Relaxed structures from a DFT study of interstitial O in amorphous In-Ga-Zn oxide (In:Ga:Zn = 2:3:1)

They can include metastable forms and reference structures, such as a clean host or a free molecule. Learned potentials proposed many of the starting structures, and made any amorphous part.

A periodic cell (Ga36In24O103Zn12, charge -2), relaxed in HSE06:
175
Lattice="13.0351 0 0 0 13.0351 0 0 0 13.0351" pbc="T T T"
Ga 8.595 4.349 0.025
O 2.267 9.96 0.036
O 11.283 6.785 0.223
Ga 5.521 3.375 0.303
O 3.543 0.928 0.386
O 5.782 7.814 0.363
O 6.816 4.628 0.523
Ga 3.419 5.55 0.465
Ga 0.047 6.047 0.609
O 8.357 10.235 0.847
O 4.942 10.462 0.816
O 8.415 0.081 0.916
In 6.764 11.617 0.949
O 12.476 4.223 1.01
In 0.571 10.862 1.068
O 11.891 9.592 1.257
Ga 12.055 1.069 1.402
O 1.847 5.429 1.425
O 8.233 7.519 1.43
O 0.779 1.622 1.469
O 9.604 4.672 1.507
Zn 9.873 6.563 1.523
Ga 4.787 8.803 1.635
In 9.996 11.516 1.613
O 11.889 12.316 1.63
In 6.503 6.309 1.901
Ga 4.337 1.167 2.049
O 5.435 2.67 2.002
O 4.518 5.569 1.958
O 5.843 0.047 2.069
Zn 7.297 1.341 2.098
In 1.167 3.542 2.124
O 12.982 6.825 2.538
O 3.156 8.564 2.488
O 11.056 2.056 2.601
In 11.131 4.132 2.787
O 6.06 8.28 2.868
In 11.69 8.418 2.934
In 8.185 9.085 2.931
O 2.907 2.768 2.959
O 1.278 11.214 3.023
In 1.952 6.993 3.052
O 7.174 10.96 3.119
Zn 4.363 4.1 3.18
O 10.088 10.091 3.253
O 8.197 2.38 3.37
O 9.979 7.325 3.385
O 9.459 12.804 3.368
O 3.755 0.282 3.553
O 7.278 5.5 3.648
O 13.016 4.018 3.74
Ga 9.758 1.501 3.785
Zn 5.319 12.066 3.84
In 2.612 9.989 4.093
Ga 2.702 1.505 4.34
Ga 8.127 12.006 4.293
Zn 7.14 3.664 4.376
O 12.507 9.452 4.45
O 0.974 0.947 4.541
O 2.442 5.542 4.492
O 4.554 10.428 4.514
Ga 0.596 12.173 4.501
O 10.182 4.667 4.632
In 8.799 6.284 4.727
Zn 5.684 8.877 4.682
O 5.23 3.728 4.819
Ga 10.952 10.621 4.932
O 6.735 13.001 4.95
O 2.018 8.206 5.046
O 7.712 8.705 5.009
O 11.876 12.225 5.012
Ga 0.765 4.978 5.054
O 10.299 1.848 5.513
O 9.138 11.158 5.581
O 1.868 11.336 5.652
O 5.192 7.343 5.786
O 13.026 6.406 5.905
O 2.853 2.271 6
Zn 0.667 2.017 6.146
Ga 9.836 3.536 6.087
In 3.215 6.886 6.141
O 8.005 3.752 6.187
Ga 4.193 3.54 6.254
In 12.843 8.521 6.272
Ga 8.097 9.869 6.374
Zn 11.142 0.324 6.495
O 0.513 3.91 6.533
O 11.305 9.92 6.618
O 8.227 6.703 6.698
Ga 6.272 12.722 6.7
O 6.576 10.859 6.782
O 4.452 12.876 6.816
Ga 3.072 11.618 6.99
O 3.363 4.978 7.105
Ga 6.399 7.04 7.117
O 12.685 1.034 7.395
Ga 12.115 5.685 7.354
O 10.808 4.38 7.451
O 11.201 7.272 7.469
O 5.03 2.771 7.699
O 7.121 0.878 7.792
Ga 9.478 7.469 7.843
O 3.668 10.018 7.758
In 7.075 3.138 7.904
O 8.943 9.29 7.931
O 9.982 12.642 7.908
O 0.809 8.735 8.031
Zn 10.448 10.787 8.046
In 1.729 4.208 8.214
O 5.98 5.654 8.237
O 6.311 8.55 8.23
Ga 5.463 10.179 8.155
In 3.742 1.282 8.339
O 3.403 7.287 8.263
O 2.511 12.634 8.434
O 9.163 2.42 8.476
Ga 8.741 0.648 8.636
O 1.869 2.25 8.775
O 0.204 5.468 8.846
Ga 2.506 8.805 8.885
Ga 0.3 1.3 9.057
Ga 4.266 5.808 9.067
O 5.774 11.595 9.247
In 10.632 3.49 9.325
O 8.934 6.886 9.488
Zn 7.708 8.927 9.558
O 7.172 3.808 9.848
O 3.03 4.569 9.827
In 12.87 9.377 9.809
O 11.302 10.735 9.756
O 1.786 10.23 9.918
O 12.214 2.397 10.015
Ga 2.152 11.971 10.093
O 0.524 12.884 10.156
In 7.167 5.856 10.27
O 1.713 7.745 10.423
O 8.152 0.442 10.452
O 4.019 1.684 10.464
Ga 0.451 6.378 10.456
Ga 6.975 11.916 10.549
O 12.045 7.558 10.56
O 5.114 6.132 10.696
O 8.062 10.467 10.697
Zn 7.287 2.324 10.996
O 10.945 4.6 10.971
O 6.907 7.96 11.049
Ga 3.069 3.194 11.073
Zn 9.929 10.423 11.111
In 10.297 6.586 11.181
O 4.129 9.209 11.154
O 3.437 12.169 11.399
In 12.271 12.124 11.535
Ga 5.04 7.7 11.676
Ga 4.665 0.589 11.876
O 1.534 2.48 11.886
In 12.498 3.387 11.938
O 0.548 5.239 11.867
O 12.692 10.075 11.873
O 8.524 5.834 11.961
O 10.001 8.659 11.966
O 5.997 12.267 12.065
O 8.783 2.755 12.197
Ga 2.094 8.347 12.165
O 10.352 11.998 12.233
O 5.961 1.929 12.319
Ga 3.852 10.612 12.324
In 9.497 0.858 12.371
O 3.899 3.983 12.62
O 3.396 7.115 12.641
O 11.525 1.538 12.695
In 7.98 8.532 12.684
Ga 11.893 8.571 12.706
O 0.88 12.485 12.801
Ga 1.731 1.029 13.027
O 0.583 7.747 13.023
